Relaxed point defects in AgAl2LiZn3MgO8 (P2)

Each is one defect in a periodic cell, named by the atoms that it adds and removes. Nearby atoms may have rearranged, and its site needn't be the most stable one. Unless it was free, the lattice is the bulk crystal's, which may come from another functional.

Zn in place of one Ag atom (Ag4Al10Li5Mg5O40Zn16, charge +1), loosely relaxed in r2SCAN:
80
Lattice="0.0019 -8.4773 -4.6786 4.6813 0 -9.3509 9.3529 0 4.6911" pbc="T T T"
Al 6.963 -8.476 -11.739
Zn 4.683 -6.294 -11.691
O 6.032 -7.37 -10.733
O 8.314 -5.236 -10.393
O 5.727 -3.274 -10.374
Zn 7.022 -6.322 -9.355
Al 4.68 -4.275 -9.356
Zn 4.683 -0.015 -9.354
Ag 4.618 -8.444 -9.282
Al 9.359 -4.26 -9.344
Mg 7.016 -2.21 -9.338
O 5.72 -5.248 -8.305
O 10.421 -5.231 -8.298
O 3.636 -3.275 -8.333
O 8.298 -3.283 -8.307
O 12.817 -7.51 -8.128
O 5.91 -1.006 -8.135
O 7.985 -7.377 -7.977
O 3.2 -7.313 -7.87
Zn 4.685 -6.312 -6.996
Zn 9.353 -6.316 -7.022
Li 2.343 -4.255 -7.013
Li 7.024 -4.309 -7.004
Li 11.682 -4.28 -7
Zn 4.668 -2.23 -7.01
Zn 9.358 -2.221 -7.006
O 10.84 -7.311 -6.142
O 7.862 -1.204 -6.147
O 3.305 -1.147 -6.062
O 6.056 -7.371 -6.04
O 1.221 -7.507 -5.893
O 3.612 -5.232 -5.72
O 8.324 -5.244 -5.715
O 12.984 -5.243 -5.724
O 5.713 -3.284 -5.73
O 10.422 -3.277 -5.699
Ag 9.415 -8.443 -4.738
Zn 2.349 -6.294 -4.674
Zn 7.021 -6.313 -4.664
Zn 11.692 -6.309 -4.658
Al 4.668 -4.259 -4.672
Al 9.36 -4.258 -4.668
Mg 2.344 -2.18 -4.673
Mg 6.994 -2.206 -4.68
Mg 11.702 -2.203 -4.669
Ag 9.292 -0.111 -4.743
O 1.047 -5.237 -3.635
O 5.724 -5.229 -3.628
O 10.405 -5.229 -3.603
O 3.627 -3.269 -3.639
O 8.307 -3.266 -3.649
O 3.293 -7.364 -3.311
O 8.008 -7.361 -3.282
O 6.06 -1.153 -3.3
O 1.377 -1.143 -3.292
O 10.753 -1.144 -3.318
Al 11.745 -0.031 -2.381
Al 7.075 -8.47 -2.279
Zn 4.679 -6.313 -2.335
Zn 9.357 -6.28 -2.326
Li 2.357 -4.274 -2.336
Li 7.01 -4.254 -2.334
Zn 4.673 -2.205 -2.324
Zn 9.358 -2.203 -2.335
Al 2.29 -0.033 -2.275
Al 7.015 -0.024 -2.33
O 6.066 -7.359 -1.354
O 7.971 -1.153 -1.36
O 3.28 -1.147 -1.339
O 8.317 -5.225 -1.023
O 5.728 -3.263 -1.01
O 10.407 -3.261 -1.017
Zn 7.01 -6.287 0.005
Al 9.363 -4.241 0.019
Mg 7.034 -2.197 0.021
Ag 4.743 -0.108 0.073
O 8.317 -3.269 1.072
O 6.167 -1.195 1.489
Zn 9.37 -2.221 2.353
O 8.121 -1.001 3.474

Zn in place of one Al atom (Ag5Al9Li5Mg5O40Zn16, charge -1), loosely relaxed in r2SCAN:
80
Lattice="0.0019 -8.4773 -4.6786 4.6813 0 -9.3509 9.3529 0 4.6911" pbc="T T T"
Zn 4.674 -6.256 -11.694
O 6.012 -7.167 -10.658
O 5.728 -3.299 -10.415
Ag 4.716 -8.476 -9.4
Mg 7.031 -2.236 -9.366
Zn 7.034 -6.235 -9.323
Al 4.671 -4.233 -9.344
Ag 4.731 -0.055 -9.316
O 5.729 -5.156 -8.264
O 10.439 -5.204 -8.292
O 3.585 -3.283 -8.321
O 8.343 -3.276 -8.328
O 3.304 -7.341 -7.965
O 12.661 -7.342 -7.957
O 5.998 -1.328 -8.032
O 7.99 -7.314 -7.95
Al 7.018 -8.459 -7.018
Al 11.705 -8.475 -6.996
Zn 4.678 -6.269 -7.011
Zn 9.372 -6.267 -7.005
Li 7.02 -4.197 -6.998
Li 11.705 -4.247 -6.993
Zn 4.655 -2.235 -6.995
Zn 9.382 -2.217 -7.011
Zn 7.012 -0.016 -7.008
O 1.37 -7.334 -6.074
O 6.061 -7.327 -6.057
O 10.748 -7.329 -6.047
O 8.036 -1.317 -5.979
O 3.262 -1.153 -6.034
O 3.616 -5.177 -5.747
O 8.314 -5.197 -5.717
O 12.96 -5.182 -5.706
O 5.711 -3.272 -5.673
O 10.442 -3.288 -5.693
Zn 2.318 -6.264 -4.691
Zn 7.012 -6.273 -4.677
Zn 11.707 -6.28 -4.657
Al 4.665 -4.255 -4.66
Al 9.363 -4.235 -4.663
Mg 2.333 -2.198 -4.662
Mg 11.695 -2.174 -4.666
Ag 9.302 -0.034 -4.708
Mg 7.007 -2.22 -4.642
O 1.024 -5.181 -3.653
O 5.753 -5.184 -3.616
O 10.398 -5.219 -3.614
O 3.616 -3.276 -3.624
O 8.314 -3.286 -3.601
O 3.359 -7.188 -3.367
O 7.966 -7.334 -3.295
O 1.392 -1.14 -3.296
O 6.07 -1.139 -3.281
O 10.756 -1.119 -3.295
Al 7.017 -8.475 -2.332
Zn 4.692 -6.278 -2.325
Zn 9.345 -6.287 -2.331
Li 2.335 -4.31 -2.336
Li 7.024 -4.261 -2.329
Li 11.683 -4.251 -2.334
Zn 4.677 -2.2 -2.335
Zn 9.362 -2.17 -2.348
Al 2.339 0.001 -2.332
O 6.076 -7.337 -1.365
O 3.279 -1.155 -1.383
O 7.968 -1.119 -1.379
O 3.662 -5.19 -1.035
O 8.297 -5.206 -1.045
O 5.756 -3.254 -1.037
O 10.391 -3.244 -1.031
Zn 7.032 -6.305 0.016
Al 4.717 -4.238 0.003
Al 9.337 -4.222 -0.005
Mg 7.022 -2.16 -0.005
Ag 4.645 -0.005 0.023
Ag 9.365 -0.007 0.011
O 8.294 -3.242 1.032
O 6.083 -1.137 1.374
Zn 9.354 -2.203 2.357
O 7.961 -1.138 3.304

Al in place of one O atom (Ag5Al11Li5Mg5O39Zn15, charge +1), loosely relaxed in r2SCAN:
80
Lattice="0.0019 -8.4773 -4.6786 4.6813 0 -9.3509 9.3529 0 4.6911" pbc="T T T"
Zn 4.563 -6.336 -11.704
O 6.407 -7.084 -11.028
O 5.624 -3.151 -10.3
O 7.865 -4.919 -10.181
Ag 4.898 -8.347 -9.542
Ag 9.404 -8.373 -9.369
Al 4.638 -4.24 -9.306
Al 9.242 -4.198 -9.301
Mg 6.987 -2.154 -9.212
Zn 6.965 -6.329 -9.094
O 10.31 -5.253 -8.352
O 3.544 -3.298 -8.291
O 5.639 -5.234 -8.218
O 8.294 -3.205 -8.193
O 3.372 -7.503 -8.041
O 12.617 -7.338 -8.012
O 7.94 -7.412 -7.858
O 5.943 -1.166 -7.873
Al 7.132 -0.085 -7.175
Al 11.675 -8.466 -7.017
Zn 4.661 -6.411 -6.96
Zn 9.363 -6.314 -6.99
Li 2.324 -4.34 -7.025
Li 11.645 -4.32 -6.988
Zn 4.598 -2.259 -6.987
Zn 9.383 -2.154 -6.953
Li 6.992 -4.226 -6.946
O 1.39 -7.422 -6.222
O 10.733 -7.348 -6.032
O 7.962 -1.093 -5.996
O 3.326 -1.046 -6.039
O 5.948 -7.533 -5.926
O 8.317 -5.215 -5.754
O 3.636 -5.266 -5.726
O 13.002 -5.267 -5.682
O 5.685 -3.253 -5.701
O 10.429 -3.278 -5.713
Zn 2.587 -6.681 -4.821
Zn 7.076 -6.365 -4.762
Mg 2.395 -2.208 -4.797
Ag 0.083 -8.454 -4.713
Al 4.693 -4.293 -4.664
Al 9.369 -4.261 -4.689
Mg 7.018 -2.219 -4.683
Zn 11.697 -6.356 -4.616
Mg 11.66 -2.179 -4.641
Ag 4.33 -8.404 -4.325
O 5.958 -5.128 -3.738
O 8.34 -3.265 -3.654
O 10.411 -5.241 -3.643
O 3.618 -3.288 -3.643
O 1.212 -5.237 -3.515
O 8.021 -7.398 -3.358
O 1.426 -1.349 -3.297
O 6.052 -1.137 -3.346
O 10.719 -1.134 -3.27
Zn 4.85 -6.328 -2.656
Zn 9.347 -6.32 -2.376
Al 2.621 -5.553 -2.381
Li 7.103 -4.282 -2.353
Zn 4.783 -2.244 -2.352
Al 2.376 -0.133 -2.399
Li 2.291 -2.82 -2.297
Zn 9.367 -2.243 -2.324
Al 6.972 -0.096 -2.255
O 6.081 -7.29 -1.478
O 3.259 -1.346 -1.436
O 7.934 -1.258 -1.35
O 8.408 -5.274 -0.985
O 5.693 -3.345 -1.013
O 10.449 -3.319 -1.03
Zn 6.975 -6.253 -0.046
Mg 7 -2.288 0.03
Ag 9.406 -0.158 0
Al 9.455 -4.291 0.05
O 8.322 -3.369 1.068
O 6.046 -1.119 1.309
Al 7.016 -0.002 2.286
Zn 9.196 -2.196 2.382
O 7.897 -1.106 3.336

Al in place of one O atom (Ag5Al11Li5Mg5O39Zn15, charge +3), loosely relaxed in r2SCAN:
80
Lattice="0.0019 -8.4773 -4.6786 4.6813 0 -9.3509 9.3529 0 4.6911" pbc="T T T"
Zn 4.607 -6.488 -11.706
O 6.305 -7.213 -10.934
O 6.064 -3.539 -10.571
Ag 4.802 -8.366 -9.488
Al 4.786 -4.314 -9.434
Al 9.354 -4.345 -9.367
Zn 7.012 -6.46 -9.234
Mg 7.088 -2.222 -9.22
O 3.806 -3.216 -8.493
O 5.782 -5.251 -8.307
O 10.377 -5.329 -8.339
O 8.325 -3.376 -8.317
O 12.684 -7.47 -8.039
O 3.388 -7.335 -8.009
O 6.077 -1.182 -7.954
O 7.95 -7.398 -7.857
Al 7.118 -0.096 -7.053
Al 2.402 -8.391 -7.033
Zn 4.713 -6.277 -6.968
Zn 9.377 -6.336 -6.961
Li 7.07 -4.331 -6.995
Li 11.693 -4.342 -7
Zn 4.676 -2.261 -7.013
Zn 9.385 -2.273 -7.005
O 1.387 -7.325 -6.09
O 10.791 -7.39 -6.048
O 7.973 -1.228 -6.028
O 3.349 -1.141 -6.043
O 5.911 -7.473 -5.91
O 13.073 -5.272 -5.77
O 8.282 -5.259 -5.711
O 3.595 -5.192 -5.712
O 10.421 -3.337 -5.726
O 5.593 -3.212 -5.565
Mg 2.324 -2.19 -4.808
Ag 9.299 -8.448 -4.726
Zn 2.46 -6.471 -4.699
Zn 6.97 -6.306 -4.678
Zn 11.728 -6.294 -4.685
Al 9.348 -4.285 -4.674
Mg 11.702 -2.244 -4.696
Al 4.609 -4.278 -4.591
Mg 7.002 -2.225 -4.621
Ag 9.337 -0.101 -4.598
Ag 4.283 -8.193 -4.251
O 5.695 -5.214 -3.575
O 10.423 -5.249 -3.64
O 8.293 -3.327 -3.623
O 1.183 -5.252 -3.544
O 3.368 -3.475 -3.413
O 7.942 -7.36 -3.294
O 10.77 -1.248 -3.264
O 1.472 -1.141 -3.312
O 6.025 -1.11 -3.297
Zn 4.702 -6.467 -2.432
Zn 9.334 -6.302 -2.365
Al 11.706 -0.068 -2.35
Al 2.356 -4.63 -2.33
Li 11.639 -4.353 -2.317
Li 7.042 -4.336 -2.324
Li 2.326 -2.326 -2.308
Zn 9.324 -2.255 -2.333
Zn 4.837 -2.093 -2.176
Al 6.96 -0.035 -2.229
O 6.008 -7.395 -1.353
O 7.925 -1.222 -1.341
O 3.293 -1.135 -1.34
O 3.568 -5.278 -1.173
O 8.354 -5.3 -0.981
O 5.715 -3.35 -1.028
O 10.407 -3.323 -1.013
Ag 0.063 -0.191 -0.105
Zn 7.022 -6.371 -0.007
Al 9.39 -4.309 0.024
Mg 6.971 -2.254 0.019
O 8.318 -3.324 1.039
O 5.955 -1.107 1.283
Zn 9.158 -1.948 2.069
Al 6.924 -0.007 2.295
O 7.885 -1.158 3.237

Al in place of one O atom (Ag5Al11Li5Mg5O39Zn15, charge +5), loosely relaxed in r2SCAN:
80
Lattice="0.0019 -8.4773 -4.6786 4.6813 0 -9.3509 9.3529 0 4.6911" pbc="T T T"
Zn 4.595 -6.44 -11.733
O 6.453 -7.018 -11.087
O 6.046 -3.561 -10.589
Al 4.779 -4.337 -9.45
Ag 4.679 -0.257 -9.471
Zn 11.729 -6.356 -9.282
Al 9.363 -4.258 -9.307
Zn 7.087 -6.402 -9.24
Mg 7.048 -2.204 -9.216
O 3.768 -3.289 -8.469
O 5.801 -5.258 -8.34
O 10.39 -5.283 -8.329
O 8.299 -3.316 -8.284
O 12.715 -7.489 -8.022
O 3.386 -7.37 -8.03
O 8.015 -7.393 -7.92
O 6.027 -1.166 -7.94
Al 2.368 -8.418 -7.076
Zn 4.734 -6.305 -7.046
Zn 9.4 -6.319 -6.968
Li 7.066 -4.342 -6.994
Li 11.679 -4.312 -6.995
Zn 4.633 -2.349 -7.015
Zn 9.347 -2.263 -6.952
Al 6.759 -0.23 -6.712
O 1.305 -7.394 -6.137
O 10.792 -7.403 -6.06
O 5.992 -7.411 -6.002
O 7.918 -1.225 -5.952
O 3.393 -1.136 -6.023
O 13.061 -5.286 -5.781
O 3.638 -5.254 -5.733
O 8.296 -5.248 -5.723
O 10.405 -3.325 -5.711
O 5.576 -3.232 -5.546
Zn 2.116 -6.107 -5.061
Mg 2.316 -2.223 -4.821
Ag 4.801 -0.034 -4.774
Ag 9.314 -8.41 -4.701
Zn 7.017 -6.312 -4.708
Zn 11.719 -6.309 -4.699
Al 9.359 -4.297 -4.667
Mg 11.708 -2.263 -4.703
Al 4.59 -4.308 -4.579
Mg 7.002 -2.311 -4.558
Ag 4.495 -8.281 -4.498
Ag 9.374 -0.254 -4.522
O 5.687 -5.271 -3.599
O 10.432 -5.268 -3.638
O 1.13 -5.221 -3.598
O 8.303 -3.371 -3.583
O 3.344 -3.553 -3.428
O 7.888 -7.374 -3.286
O 1.478 -1.193 -3.334
O 6.053 -1.089 -3.303
O 10.834 -1.311 -3.217
Li 11.68 -4.239 -2.496
Zn 9.273 -6.289 -2.416
Al 2.326 -4.705 -2.319
Li 7.117 -4.271 -2.272
Li 2.363 -2.374 -2.323
Zn 9.329 -2.255 -2.32
Al 11.725 -0.076 -2.338
Al 7.039 -0.011 -2.268
Zn 5.011 -6.202 -2.13
Zn 4.855 -2.029 -2.135
O 7.941 -1.205 -1.338
O 3.258 -1.122 -1.337
O 6.029 -7.467 -1.242
O 3.617 -5.215 -1.14
O 8.326 -5.301 -0.992
O 10.421 -3.369 -1.041
O 5.721 -3.3 -1.013
Al 9.32 -4.253 0.001
Mg 6.965 -2.188 0.049
O 8.276 -3.297 1.035
O 5.896 -1.085 1.344
Zn 9.199 -2.002 2.097
Al 6.925 -0.031 2.335
O 7.885 -1.213 3.218

Al in place of one O atom (Ag5Al11Li5Mg5O39Zn15, charge -1), loosely relaxed in r2SCAN:
80
Lattice="0.0019 -8.4773 -4.6786 4.6813 0 -9.3509 9.3529 0 4.6911" pbc="T T T"
Ag 4.707 -8.435 -13.936
Zn 4.566 -6.464 -11.477
O 6.665 -7.107 -11.247
O 7.875 -4.922 -10.305
O 5.573 -3.078 -10.282
Ag 4.887 -8.28 -9.57
Al 9.232 -4.247 -9.372
Ag 9.409 -8.365 -9.341
Al 4.61 -4.173 -9.284
Zn 6.785 -6.435 -9.223
Mg 7.003 -2.228 -9.223
O 10.291 -5.265 -8.39
O 5.696 -5.101 -8.228
O 8.331 -3.255 -8.227
O 3.538 -3.23 -8.245
O 3.299 -7.494 -7.954
O 12.55 -7.297 -7.985
O 7.931 -7.363 -7.901
O 6.037 -1.209 -7.9
Al 7.261 -0.184 -7.189
Zn 4.728 -6.408 -7.09
Al 11.659 -8.451 -6.98
Zn 9.354 -6.315 -7.013
Li 2.341 -4.321 -7.007
Li 11.657 -4.318 -6.989
Li 7.016 -4.225 -6.963
Zn 4.623 -2.177 -6.959
Zn 9.44 -2.223 -6.981
O 5.989 -7.515 -5.96
O 1.464 -7.412 -6.01
O 10.705 -7.333 -6.002
O 8.059 -1.19 -5.991
O 3.27 -1.078 -6.014
O 12.542 -1.049 -5.965
O 3.714 -5.213 -5.857
O 8.337 -5.209 -5.738
O 10.445 -3.299 -5.675
O 5.725 -3.218 -5.709
O 12.924 -5.144 -5.648
Zn 2.892 -6.649 -4.788
Zn 7.101 -6.374 -4.76
Mg 2.334 -2.19 -4.761
Al 4.701 -4.263 -4.723
Al 9.386 -4.284 -4.651
Mg 7.045 -2.216 -4.672
Zn 11.734 -6.357 -4.603
Mg 11.646 -2.156 -4.609
O 5.932 -5.133 -3.779
O 3.609 -3.276 -3.69
O 10.413 -5.259 -3.586
O 8.341 -3.294 -3.625
O 8.035 -7.364 -3.291
O 1.049 -5.076 -3.327
O 6.054 -1.161 -3.348
O 1.381 -1.316 -3.24
O 10.696 -1.129 -3.235
Zn 4.761 -6.462 -2.923
Al 2.572 -5.5 -2.507
Al 6.986 -8.459 -2.383
Li 7.074 -4.347 -2.361
Zn 4.775 -2.258 -2.4
Zn 9.421 -6.349 -2.268
Li 2.238 -2.861 -2.294
Zn 9.362 -2.258 -2.295
Al 2.35 -0.13 -2.305
Al 6.984 -0.073 -2.315
O 5.967 -7.259 -1.563
O 3.253 -1.406 -1.436
O 7.929 -1.234 -1.375
O 5.69 -3.369 -1.06
O 8.379 -5.28 -0.957
O 10.403 -3.338 -0.974
Zn 6.933 -6.305 -0.072
Mg 6.984 -2.293 -0.03
Ag 9.371 -0.123 0.011
Al 9.387 -4.29 0.121
Ag 4.423 -0.065 0.267
O 8.244 -3.315 1.066
O 6.126 -1.185 1.32
Zn 9.128 -2.172 2.4

Al in place of one Li atom (Ag5Al11Li4Mg5O40Zn15, charge +2), loosely relaxed in r2SCAN:
80
Lattice="0.0019 -8.4773 -4.6786 4.6813 0 -9.3509 9.3529 0 4.6911" pbc="T T T"
Zn 4.639 -6.374 -11.656
O 6.083 -7.325 -10.737
O 5.904 -3.386 -10.547
Al 4.721 -4.25 -9.398
Ag 4.69 -0.05 -9.372
Zn 6.983 -6.362 -9.289
Mg 7.035 -2.136 -9.332
O 10.332 -5.253 -8.376
O 3.72 -3.209 -8.409
O 5.758 -5.178 -8.317
O 8.289 -3.263 -8.349
O 3.312 -7.303 -7.971
O 7.99 -7.348 -7.969
O 12.665 -7.347 -7.977
O 6.071 -1.136 -7.976
Al 7.035 -8.472 -6.987
Al 2.349 -8.449 -7.034
Zn 4.693 -6.257 -7.016
Zn 9.349 -6.275 -6.994
Li 11.67 -4.275 -7.012
Li 7.019 -4.234 -6.993
Zn 4.68 -2.187 -7.015
Zn 9.36 -2.214 -7.017
Al 7.022 -0.015 -7.003
O 1.385 -7.33 -6.062
O 6.066 -7.312 -6.061
O 10.758 -7.316 -6.062
O 7.955 -1.168 -6.056
O 3.296 -1.129 -6.055
O 3.615 -5.185 -5.716
O 8.294 -5.186 -5.724
O 13.017 -5.2 -5.741
O 10.412 -3.275 -5.723
O 5.644 -3.203 -5.617
Ag 9.343 -8.436 -4.692
Zn 2.39 -6.355 -4.73
Zn 7.02 -6.264 -4.672
Zn 11.701 -6.265 -4.672
Al 9.358 -4.233 -4.671
Mg 11.692 -2.19 -4.688
Mg 2.325 -2.132 -4.708
Ag 9.356 -0.087 -4.666
Ag 4.668 -0.027 -4.662
Al 4.644 -4.251 -4.634
Mg 7.025 -2.187 -4.646
O 5.706 -5.196 -3.6
O 10.422 -5.191 -3.623
O 8.305 -3.276 -3.617
O 1.207 -5.093 -3.478
O 3.46 -3.385 -3.489
O 3.287 -7.334 -3.291
O 7.963 -7.313 -3.279
O 10.766 -1.166 -3.28
O 1.404 -1.13 -3.306
O 6.073 -1.126 -3.281
Zn 4.724 -6.365 -2.377
Al 7.009 -8.472 -2.345
Zn 9.367 -6.268 -2.349
Al 2.344 -4.253 -2.339
Li 7.052 -4.274 -2.323
Li 11.698 -4.243 -2.348
Zn 9.359 -2.21 -2.323
Zn 4.737 -2.107 -2.268
Al 11.692 0 -2.335
O 6.047 -7.349 -1.369
O 7.962 -1.156 -1.356
O 3.272 -1.137 -1.392
O 3.479 -5.095 -1.201
O 5.722 -3.283 -1.051
O 8.383 -5.255 -0.964
O 10.43 -3.268 -0.995
Zn 7.014 -6.295 0.003
Al 4.64 -4.233 -0.036
Al 9.396 -4.236 0.046
Mg 7.02 -2.212 0.01
Ag 4.704 -0.018 -0.005
O 8.318 -3.286 1.063
O 6.071 -1.15 1.374
Zn 9.305 -2.101 2.271
O 7.961 -1.139 3.291

Al in place of one Ag atom (Ag4Al11Li5Mg5O40Zn15, charge +2), loosely relaxed in r2SCAN:
80
Lattice="0.0019 -8.4773 -4.6786 4.6813 0 -9.3509 9.3529 0 4.6911" pbc="T T T"
Al 6.927 -8.446 -11.743
Zn 4.7 -6.245 -11.651
O 6.002 -7.367 -10.714
O 8.313 -5.231 -10.376
O 5.726 -3.26 -10.343
Zn 7.02 -6.319 -9.335
Al 4.681 -4.269 -9.326
Al 9.355 -4.244 -9.329
Mg 7.022 -2.205 -9.315
Al 4.676 -0.006 -9.337
Ag 4.575 -8.385 -9.203
O 5.711 -5.252 -8.28
O 10.424 -5.216 -8.286
O 3.632 -3.258 -8.32
O 8.293 -3.274 -8.284
O 12.931 -7.587 -8.218
O 5.802 -0.884 -8.234
O 7.989 -7.374 -7.966
O 3.129 -7.264 -7.783
Zn 4.683 -6.31 -6.957
Zn 9.349 -6.307 -7.012
Li 7.027 -4.313 -6.981
Li 11.668 -4.271 -6.979
Li 2.332 -4.25 -6.99
Zn 4.625 -2.257 -6.965
Zn 9.352 -2.212 -6.985
O 10.903 -7.264 -6.188
O 7.8 -1.211 -6.194
O 3.32 -1.111 -6.051
O 6.05 -7.37 -6.01
O 1.105 -7.584 -5.758
O 3.602 -5.213 -5.693
O 8.328 -5.242 -5.693
O 12.983 -5.227 -5.704
O 5.702 -3.274 -5.718
O 10.423 -3.264 -5.684
Ag 9.452 -8.382 -4.775
Ag 9.247 -0.124 -4.766
Al 9.355 -4.24 -4.652
Mg 6.978 -2.183 -4.671
Mg 2.345 -2.143 -4.656
Zn 7.02 -6.307 -4.643
Zn 11.687 -6.299 -4.639
Zn 2.368 -6.25 -4.628
Al 4.664 -4.241 -4.642
Mg 11.688 -2.201 -4.646
O 1.041 -5.221 -3.62
O 5.725 -5.217 -3.607
O 10.401 -5.213 -3.582
O 3.624 -3.238 -3.617
O 8.305 -3.235 -3.642
O 3.286 -7.358 -3.3
O 8.031 -7.362 -3.264
O 1.36 -1.109 -3.271
O 6.05 -1.129 -3.288
O 10.755 -1.108 -3.325
Al 11.772 -0.018 -2.4
Zn 4.682 -6.304 -2.317
Zn 9.326 -6.231 -2.331
Li 2.38 -4.256 -2.31
Li 6.997 -4.205 -2.325
Zn 4.667 -2.17 -2.297
Zn 9.357 -2.169 -2.326
Al 7.014 -0.013 -2.31
Al 7.106 -8.441 -2.233
Al 2.253 -0.022 -2.218
O 6.071 -7.352 -1.322
O 3.27 -1.111 -1.29
O 7.977 -1.13 -1.332
O 8.32 -5.202 -1.004
O 5.722 -3.23 -0.981
O 10.408 -3.227 -1.002
Zn 6.992 -6.236 -0.004
Al 9.368 -4.211 0.031
Mg 7.041 -2.175 0.051
Ag 4.783 -0.121 0.137
O 8.323 -3.254 1.101
O 6.223 -1.206 1.579
Zn 9.414 -2.248 2.348
O 8.22 -0.892 3.609

Al in place of one Zn atom (Ag5Al11Li5Mg5O40Zn14, charge +1), loosely relaxed in r2SCAN:
80
Lattice="0.0019 -8.4773 -4.6786 4.6813 0 -9.3509 9.3529 0 4.6911" pbc="T T T"
Al 6.998 -8.455 -11.725
Zn 4.677 -6.299 -11.702
O 6.074 -7.31 -10.753
O 8.308 -5.223 -10.404
O 5.746 -3.28 -10.393
Al 4.685 -4.246 -9.352
Zn 7.019 -6.287 -9.331
Mg 7.022 -2.194 -9.345
O 5.719 -5.21 -8.281
O 10.411 -5.212 -8.306
O 3.628 -3.273 -8.317
O 8.302 -3.276 -8.314
O 3.299 -7.304 -7.953
O 7.968 -7.335 -7.952
O 12.668 -7.33 -7.989
O 6.056 -1.124 -7.998
Al 11.706 -8.461 -7.017
Al 2.371 -8.443 -6.978
Zn 4.694 -6.295 -6.998
Zn 9.359 -6.279 -7.009
Li 7.02 -4.269 -7.003
Li 11.699 -4.273 -7.006
Zn 4.672 -2.185 -7.018
Zn 9.358 -2.214 -7.012
O 10.757 -7.319 -6.059
O 3.291 -1.12 -6.055
O 7.957 -1.11 -6.096
O 6.054 -7.343 -6.032
O 1.521 -7.236 -5.931
O 8.307 -5.214 -5.711
O 13.006 -5.211 -5.731
O 5.694 -3.278 -5.706
O 10.409 -3.27 -5.705
O 3.558 -5.312 -5.569
Al 2.351 -6.281 -4.673
Zn 7.034 -6.295 -4.658
Zn 11.704 -6.275 -4.675
Al 9.356 -4.242 -4.668
Mg 7.015 -2.173 -4.697
Mg 11.693 -2.193 -4.669
Mg 2.335 -2.132 -4.658
Ag 4.687 -0.007 -4.672
Ag 9.341 -0.028 -4.661
Al 4.668 -4.237 -4.639
O 1.143 -5.312 -3.777
O 5.724 -5.217 -3.617
O 10.41 -5.208 -3.609
O 3.612 -3.247 -3.626
O 8.305 -3.248 -3.648
O 3.173 -7.252 -3.422
O 8.003 -7.345 -3.268
O 1.394 -1.078 -3.257
O 6.075 -1.138 -3.299
O 10.764 -1.134 -3.295
Li 11.665 -4.205 -2.357
Zn 4.676 -6.28 -2.336
Zn 9.365 -6.277 -2.331
Li 2.365 -4.233 -2.309
Li 7.02 -4.243 -2.34
Zn 4.687 -2.182 -2.322
Zn 9.358 -2.179 -2.344
Al 7.014 -0.004 -2.319
O 6.041 -7.349 -1.401
O 7.956 -1.156 -1.365
O 3.295 -1.12 -1.346
O 8.319 -5.215 -1.05
O 5.729 -3.267 -1.029
O 10.429 -3.244 -1.026
Zn 7.002 -6.287 -0.015
Al 4.676 -4.247 0.001
Al 9.38 -4.247 -0.022
Mg 7.038 -2.219 0.015
Ag 9.362 -0.017 -0.025
Ag 4.71 -0.054 0.056
O 8.356 -3.296 1.048
O 6.094 -1.166 1.388
Al 7.022 -0.008 2.344
Zn 9.37 -2.196 2.354
O 7.962 -1.154 3.304
Ag 9.338 -0.037 4.638
